Relaxed structures: C2/m Al2O3(100) on R-3m KDyS2(0001)

5 cells of Al2O3(100) on 6 of KDyS2(0001), with [021] along [1-210]; the film is strained by +4.2% and −1.1% in the plane and −1.5% along its normal. The learned potential PET-MAD placed the film on the substrate, for up to three pairs of terminations. DFT then relaxed up to 6 Å on each side of the interface, with the rest of the substrate held and the rest of the film rigid, and the same atoms of each slab alone.

The interface (80 Al, 18 Dy, 18 K, 120 O and 36 S atoms), relaxed in r2SCAN+rVV10:
272
Lattice="-8.0367 0 0 -2.0092 -10.44 0 0 0 57.6" pbc="T T F"
K -8.063 -6.976 6.511
K -2.035 -3.496 6.511
K -4.044 -0.016 6.511
S -6.036 -8.123 8.353
S -2.005 -8.116 8.39
S -8.045 -4.644 8.353
S -4.014 -4.636 8.39
S -6.023 -1.156 8.39
S -2.017 -1.163 8.353
Dy -4.004 -9.274 9.834
Dy -6.013 -5.794 9.834
Dy -8.022 -2.314 9.834
Dy -8.058 -9.291 9.88
Dy -2.03 -5.811 9.88
Dy -4.04 -2.331 9.88
S -6.013 -10.43 11.35
S -8.022 -6.95 11.35
S -1.995 -3.47 11.35
S -4.034 -6.968 11.351
S -6.044 -3.488 11.351
S -0.016 -0.008 11.351
K -6.028 -8.12 13.482
K -2.009 -8.12 13.482
K -8.037 -4.64 13.482
K -4.018 -4.64 13.482
K -6.028 -1.16 13.482
K -2.009 -1.16 13.482
S -8.037 -9.28 15.637
S -4.018 -9.28 15.637
S -6.028 -5.8 15.637
S -2.009 -5.8 15.637
S -8.037 -2.32 15.637
S -4.018 -2.32 15.637
Dy -8.037 -6.96 17.119
Dy -4.018 -6.96 17.119
Dy -6.028 -3.48 17.119
Dy -2.009 -3.48 17.119
Dy -4.018 0 17.119
Dy 0 0 17.119
S -6.028 -8.12 18.601
S -2.009 -8.12 18.601
S -8.037 -4.64 18.601
S -4.018 -4.64 18.601
S -6.028 -1.16 18.601
S -2.009 -1.16 18.601
K -8.037 -9.28 20.756
K -4.018 -9.28 20.756
K -6.028 -5.8 20.756
K -2.009 -5.8 20.756
K -8.037 -2.32 20.756
K -4.018 -2.32 20.756
S -10.039 -10.431 22.899
S -8.048 -6.958 22.907
S -3.999 -6.952 22.896
S -6.018 -3.479 22.904
S -2.011 -3.49 22.911
S -4.028 -0.008 22.901
Dy -6.006 -8.104 24.357
Dy -2.023 -8.125 24.405
Dy -4.032 -4.656 24.4
Dy -8.012 -4.628 24.393
Dy -6.057 -1.175 24.393
Dy -1.988 -1.15 24.366
S -8.038 -9.28 25.854
S -4.012 -9.269 25.854
S -6.009 -5.799 25.852
S -2 -5.803 25.909
S -8.04 -2.317 25.882
S -4.031 -2.321 25.85
K -6.006 -10.436 27.603
K -7.958 -6.979 27.69
K -2.065 -3.446 27.701
O -6.792 -9.297 30.395
O -3.045 -9.002 30.41
O -4.794 -7.215 30.422
O -9.058 -6.925 30.378
O -2.765 -5.117 30.404
O -7.078 -4.84 30.393
O -0.787 -3.04 30.401
O -5.045 -2.742 30.403
O -6.788 -0.955 30.427
O -3.054 -0.661 30.372
Al -2.914 -7.074 30.611
Al -6.926 -2.891 30.604
Al -4.906 -9.139 30.651
Al -8.934 -4.983 30.671
Al -4.928 -0.823 30.672
Al -9.948 -10.2 31.154
Al -7.938 -8.118 31.182
Al -5.932 -6.021 31.164
Al -3.923 -3.937 31.169
Al -1.917 -1.84 31.174
O -8.953 -9.153 32.18
O -6.949 -7.054 32.182
O -4.939 -4.969 32.177
O -2.929 -2.88 32.182
O -0.922 -0.788 32.176
O -2.877 -7.077 32.438
O -6.907 -2.909 32.436
O -4.899 -9.173 32.459
O -8.912 -4.995 32.468
O -4.887 -0.816 32.471
Al -5.923 -10.185 33.441
Al -3.91 -8.095 33.411
Al -1.912 -6.014 33.429
Al -7.93 -3.919 33.425
Al -5.933 -1.841 33.417
Al -4.875 -5.047 34.049
Al -0.855 -0.87 34.048
Al -8.894 -9.225 34.051
O -7.042 -9.02 34.146
Al -6.882 -7.134 34.052
O -5.027 -6.935 34.137
O -3.024 -4.847 34.145
Al -2.865 -2.959 34.052
O -1.011 -2.757 34.142
O -7.041 -0.674 34.141
O -2.808 -9.263 34.238
O -8.838 -7.178 34.241
O -6.826 -5.09 34.241
O -4.821 -3.003 34.239
O -2.805 -0.915 34.244
O -8.999 -9.107 35.978
O -6.99 -7.019 35.978
O -4.981 -4.931 35.978
O -2.972 -2.843 35.978
O -0.962 -0.755 35.978
O -4.784 -9.322 36.098
Al -2.921 -9.128 36.148
O -2.774 -7.234 36.098
Al -8.948 -7.04 36.148
O -8.802 -5.146 36.098
Al -6.939 -4.952 36.148
O -6.793 -3.058 36.098
Al -4.93 -2.864 36.148
O -4.784 -0.97 36.098
Al -2.921 -0.776 36.148
Al -7.905 -10.249 36.857
Al -5.895 -8.161 36.857
Al -3.886 -6.073 36.857
Al -1.877 -3.985 36.857
Al -7.905 -1.897 36.857
O -6.942 -9.165 37.839
O -4.933 -7.077 37.839
O -2.924 -4.989 37.839
O -0.915 -2.901 37.839
O -6.942 -0.812 37.839
O -2.837 -9.223 37.994
O -8.864 -7.135 37.994
O -6.855 -5.047 37.994
O -4.846 -2.959 37.994
O -2.837 -0.871 37.994
Al -3.883 -10.227 38.977
Al -1.873 -8.139 38.977
Al -7.901 -6.051 38.977
Al -5.892 -3.963 38.977
Al -3.883 -1.875 38.977
Al -6.857 -9.256 39.686
O -4.996 -9.064 39.734
Al -4.848 -7.168 39.686
O -2.986 -6.976 39.734
Al -2.839 -5.08 39.686
O -0.977 -4.888 39.734
Al -0.83 -2.992 39.686
O -7.005 -2.8 39.734
Al -6.857 -0.904 39.686
O -4.996 -0.712 39.734
O -8.818 -9.284 39.856
O -6.809 -7.196 39.856
O -4.8 -5.108 39.856
O -2.791 -3.02 39.856
O -0.781 -0.932 39.856
O -6.974 -9.124 41.592
O -4.964 -7.036 41.592
O -2.955 -4.948 41.592
O -0.946 -2.86 41.592
O -6.974 -0.772 41.592
O -2.758 -9.338 41.712
O -8.786 -7.25 41.712
O -6.776 -5.162 41.712
O -4.767 -3.075 41.712
O -2.758 -0.986 41.712
Al -8.932 -9.145 41.762
Al -6.923 -7.057 41.762
Al -4.913 -4.969 41.762
Al -2.904 -2.881 41.762
Al -0.895 -0.793 41.762
Al -5.879 -10.266 42.471
Al -3.87 -8.178 42.471
Al -1.861 -6.09 42.471
Al -7.888 -4.002 42.471
Al -5.879 -1.914 42.471
O -4.917 -9.181 43.453
O -2.908 -7.093 43.453
O -8.935 -5.005 43.453
O -6.926 -2.917 43.453
O -4.917 -0.829 43.453
O -8.848 -9.24 43.608
O -6.839 -7.152 43.608
O -4.83 -5.064 43.608
O -2.821 -2.976 43.608
O -0.811 -0.888 43.608
Al -9.894 -10.244 44.592
Al -7.885 -8.156 44.592
Al -5.876 -6.068 44.592
Al -3.866 -3.98 44.592
Al -1.857 -1.892 44.592
Al -4.832 -9.273 45.3
O -2.97 -9.081 45.348
Al -2.823 -7.185 45.3
O -8.998 -6.993 45.348
Al -8.85 -5.097 45.3
O -6.989 -4.905 45.348
Al -6.841 -3.009 45.3
O -4.979 -2.817 45.348
Al -4.832 -0.921 45.3
O -2.97 -0.729 45.348
O -6.793 -9.301 45.47
O -4.783 -7.213 45.47
O -2.774 -5.125 45.47
O -0.765 -3.037 45.47
O -6.793 -0.949 45.47
O -4.945 -9.144 47.201
O -2.936 -7.056 47.201
O -8.963 -4.968 47.201
O -6.954 -2.88 47.201
O -4.945 -0.792 47.201
O -8.751 -9.385 47.297
O -6.742 -7.297 47.297
O -4.732 -5.209 47.297
O -2.723 -3.121 47.297
O -0.714 -1.033 47.297
Al -6.897 -9.182 47.4
Al -4.888 -7.094 47.4
Al -2.879 -5.006 47.4
Al -0.87 -2.918 47.4
Al -6.897 -0.83 47.4
Al -3.839 -10.31 48.021
Al -1.829 -8.222 48.021
Al -7.857 -6.134 48.021
Al -5.848 -4.046 48.021
Al -3.839 -1.958 48.021
O -2.862 -9.239 48.989
O -8.889 -7.151 48.989
O -6.88 -5.062 48.989
O -4.871 -2.974 48.989
O -2.862 -0.887 48.989
O -6.832 -9.264 49.27
O -4.823 -7.176 49.27
O -2.814 -5.088 49.27
O -0.804 -3 49.27
O -6.832 -0.912 49.27
Al -7.847 -10.299 50.283
Al -5.838 -8.211 50.283
Al -3.829 -6.123 50.283
Al -1.82 -4.035 50.283
Al -7.847 -1.947 50.283
Al -2.835 -9.251 50.801
Al -8.863 -7.163 50.801
Al -6.854 -5.075 50.801
Al -4.845 -2.987 50.801
Al -2.835 -0.899 50.801
O -8.993 -9.104 51.038
O -6.984 -7.016 51.038
O -4.974 -4.928 51.038
O -2.965 -2.84 51.038
O -0.956 -0.752 51.038
O -4.707 -9.405 51.063
O -2.698 -7.317 51.063
O -8.725 -5.229 51.063
O -6.716 -3.141 51.063
O -4.707 -1.053 51.063

The strained slab of C2/m Al2O3(100) alone (80 Al and 120 O atoms), relaxed in r2SCAN+rVV10:
200
Lattice="-8.0367 0 0 -2.0092 -10.44 0 0 0 34.56" pbc="T T F"
O -3.043 -9.005 6.945
O -9.071 -6.917 6.946
O -7.061 -4.829 6.945
O -5.053 -2.741 6.946
O -3.043 -0.652 6.945
O -6.793 -9.299 6.97
O -4.785 -7.211 6.969
O -2.775 -5.123 6.97
O -0.766 -3.035 6.969
O -6.793 -0.948 6.969
Al -4.915 -9.155 7.203
Al -2.906 -7.067 7.203
Al -8.933 -4.979 7.203
Al -6.925 -2.891 7.203
Al -4.915 -0.803 7.203
Al -9.948 -10.196 7.722
Al -7.939 -8.107 7.722
Al -5.93 -6.019 7.722
Al -3.921 -3.932 7.722
Al -1.912 -1.843 7.722
O -8.955 -9.141 8.735
O -6.946 -7.053 8.735
O -4.937 -4.965 8.735
O -2.927 -2.877 8.735
O -0.918 -0.789 8.735
O -4.891 -9.167 9.014
O -2.881 -7.079 9.014
O -8.909 -4.991 9.014
O -6.9 -2.903 9.014
O -4.891 -0.815 9.014
Al -5.923 -10.184 9.984
Al -3.914 -8.096 9.984
Al -1.905 -6.008 9.984
Al -7.932 -3.92 9.984
Al -5.923 -1.832 9.984
Al -8.89 -9.22 10.606
Al -6.881 -7.133 10.606
Al -4.872 -5.044 10.606
Al -2.863 -2.957 10.606
Al -0.854 -0.868 10.606
O -7.038 -9.02 10.7
O -5.029 -6.932 10.7
O -3.02 -4.844 10.7
O -1.01 -2.756 10.7
O -7.038 -0.668 10.7
O -2.806 -9.264 10.798
O -8.834 -7.176 10.798
O -6.824 -5.088 10.798
O -4.815 -3 10.798
O -2.806 -0.912 10.798
O -8.997 -9.106 12.534
O -6.987 -7.018 12.534
O -4.978 -4.93 12.534
O -2.969 -2.842 12.534
O -0.96 -0.754 12.534
O -4.781 -9.321 12.654
Al -2.918 -9.127 12.705
O -2.772 -7.233 12.654
Al -8.946 -7.04 12.705
O -8.799 -5.145 12.654
Al -6.936 -4.952 12.705
O -6.79 -3.057 12.654
Al -4.927 -2.864 12.705
O -4.781 -0.969 12.654
Al -2.918 -0.776 12.705
Al -7.902 -10.249 13.413
Al -5.893 -8.161 13.413
Al -3.884 -6.073 13.413
Al -1.875 -3.985 13.413
Al -7.902 -1.897 13.413
O -6.94 -9.164 14.396
O -4.931 -7.076 14.396
O -2.921 -4.988 14.396
O -0.912 -2.9 14.396
O -6.94 -0.812 14.396
O -2.834 -9.222 14.551
O -8.862 -7.134 14.551
O -6.853 -5.046 14.551
O -4.844 -2.958 14.551
O -2.834 -0.87 14.551
Al -3.88 -10.226 15.534
Al -1.871 -8.138 15.534
Al -7.899 -6.05 15.534
Al -5.889 -3.962 15.534
Al -3.88 -1.874 15.534
Al -6.855 -9.255 16.243
Al -4.846 -7.167 16.243
Al -2.837 -5.079 16.243
Al -0.827 -2.991 16.243
Al -6.855 -0.903 16.243
O -4.993 -9.064 16.291
O -2.984 -6.976 16.291
O -0.975 -4.888 16.291
O -7.002 -2.8 16.291
O -4.993 -0.712 16.291
O -8.816 -9.284 16.412
O -6.806 -7.196 16.412
O -4.797 -5.108 16.412
O -2.788 -3.02 16.412
O -0.779 -0.932 16.412
O -6.971 -9.123 18.149
O -4.962 -7.035 18.149
O -2.953 -4.947 18.149
O -0.944 -2.859 18.149
O -6.971 -0.771 18.149
O -2.756 -9.338 18.269
Al -8.929 -9.145 18.319
O -8.783 -7.25 18.269
Al -6.92 -7.056 18.319
O -6.774 -5.162 18.269
Al -4.911 -4.968 18.319
O -4.765 -3.074 18.269
Al -2.902 -2.88 18.319
O -2.756 -0.986 18.269
Al -0.893 -0.792 18.319
Al -5.877 -10.266 19.028
Al -3.868 -8.178 19.028
Al -1.858 -6.09 19.028
Al -7.886 -4.002 19.028
Al -5.877 -1.914 19.028
O -4.914 -9.181 20.01
O -2.905 -7.093 20.01
O -8.933 -5.005 20.01
O -6.923 -2.917 20.01
O -4.914 -0.829 20.01
O -8.846 -9.239 20.165
O -6.837 -7.151 20.165
O -4.827 -5.063 20.165
O -2.818 -2.975 20.165
O -0.809 -0.887 20.165
Al -9.892 -10.243 21.148
Al -7.882 -8.155 21.148
Al -5.873 -6.067 21.148
Al -3.864 -3.979 21.148
Al -1.855 -1.891 21.148
Al -4.829 -9.272 21.857
O -2.968 -9.081 21.905
Al -2.82 -7.184 21.857
O -8.995 -6.993 21.905
Al -8.848 -5.096 21.857
O -6.986 -4.905 21.905
Al -6.839 -3.008 21.857
O -4.977 -2.817 21.905
Al -4.83 -0.92 21.857
O -2.968 -0.729 21.905
O -6.79 -9.301 22.027
O -4.781 -7.213 22.027
O -2.772 -5.125 22.027
O -0.762 -3.037 22.027
O -6.79 -0.949 22.027
O -4.942 -9.143 23.758
O -2.933 -7.055 23.758
O -8.961 -4.967 23.758
O -6.951 -2.879 23.758
O -4.942 -0.791 23.758
O -8.748 -9.384 23.854
O -6.739 -7.296 23.854
O -4.73 -5.208 23.854
O -2.721 -3.12 23.854
O -0.712 -1.032 23.854
Al -6.895 -9.181 23.957
Al -4.885 -7.093 23.957
Al -2.876 -5.005 23.957
Al -0.867 -2.917 23.957
Al -6.895 -0.829 23.957
Al -3.836 -10.309 24.578
Al -1.827 -8.221 24.578
Al -7.855 -6.133 24.578
Al -5.845 -4.045 24.578
Al -3.836 -1.957 24.578
O -2.859 -9.238 25.546
O -8.887 -7.15 25.546
O -6.878 -5.062 25.546
O -4.868 -2.974 25.546
O -2.859 -0.886 25.546
O -6.83 -9.264 25.827
O -4.82 -7.176 25.827
O -2.811 -5.088 25.827
O -0.802 -3 25.827
O -6.829 -0.912 25.827
Al -7.845 -10.298 26.84
Al -5.836 -8.21 26.84
Al -3.827 -6.122 26.84
Al -1.817 -4.034 26.84
Al -7.845 -1.946 26.84
Al -2.833 -9.25 27.358
Al -8.86 -7.162 27.358
Al -6.851 -5.074 27.358
Al -4.842 -2.986 27.358
Al -2.833 -0.898 27.358
O -4.704 -9.405 27.62
O -8.99 -9.103 27.595
O -2.695 -7.316 27.62
O -6.981 -7.015 27.595
O -8.723 -5.228 27.62
O -4.972 -4.927 27.595
O -6.713 -3.14 27.62
O -2.963 -2.839 27.595
O -4.704 -1.052 27.62
O -0.954 -0.751 27.595
